Relaxed point defects in SrIrO4 (C2/c)

Each is one defect in a periodic cell, named by the atoms that it adds and removes. Nearby atoms may have rearranged, and its site needn't be the most stable one. Unless it was free, the lattice is the bulk crystal's, which may come from another functional.

One O vacancy (Ir12O47Sr12, net moment 2 μB), relaxed in r2SCAN:
71
Lattice="-5.6284 0 10.1868 2.5283 6.5502 10.1165 -2.5283 6.5502 -10.1165" pbc="T T T"
O -4.324 7.192 -4.667
Sr -2.612 8.714 -3.675
O -1.221 4.312 -3.32
O -1.07 7.01 -2.983
O -4.463 5.988 -2.062
O -4.251 8.722 -1.728
Sr -2.711 4.392 -1.29
Ir -5.474 7.462 -1.167
O -1.44 8.885 -1.104
O -1.279 6.241 -0.253
O -6.533 6.03 -0.22
O -4.446 7.13 0.436
O -4.263 4.347 0.747
O -1.584 10.957 0.701
Sr -2.724 8.715 1.134
Sr -0.041 1.736 1.275
O -0.045 4.166 1.272
Ir -0.043 5.939 1.274
Ir -5.418 5.651 1.356
O -0.84 7.515 2.202
O -6.357 7.12 2.325
O -1.706 12.579 2.84
O -4.326 5.904 2.953
O -1.609 2.254 3.22
O -4.125 8.662 3.491
Ir -2.765 0.913 3.786
Ir 0.103 7.517 3.882
Sr -0.069 10.959 3.918
Ir -5.336 7.349 3.951
Sr -2.805 4.372 4.224
O -3.988 2.172 4.347
O -0.927 5.922 4.509
O -6.557 8.598 4.528
O -1.142 8.717 4.521
O -6.356 5.815 4.742
O 0.988 7.008 5.531
O -4.381 6.961 5.602
O 1.137 4.311 5.867
O -1.615 11.008 5.921
O -4.259 4.263 6.222
Sr -5.628 2.163 6.294
Ir -0.147 5.58 6.253
Sr -2.855 8.772 6.367
Ir -2.856 12.292 6.368
O -1.453 4.264 6.515
Ir -5.564 5.58 6.483
O -4.098 11.007 6.812
O -1.329 6.962 7.135
O -3.917 0.641 7.288
O 0.646 5.815 7.994
O -4.785 5.922 8.227
O 0.848 8.597 8.208
O -4.566 8.717 8.215
Sr -2.906 4.372 8.513
Ir -0.373 7.349 8.786
Sr -5.64 10.96 8.819
Ir -5.813 7.519 8.853
O -1.583 8.661 9.247
O -4.1 2.254 9.518
O -1.383 5.903 9.783
O 0.649 7.119 10.411
O -4.871 7.515 10.534
Ir -0.292 5.65 11.38
Sr -2.986 8.715 11.6
O -1.448 4.347 11.989
O -4.126 10.958 12.036
O -1.264 7.131 12.299
O -4.434 6.237 12.987
O -4.269 8.883 13.838
Sr -2.999 4.392 14.028
O -1.249 5.99 14.797
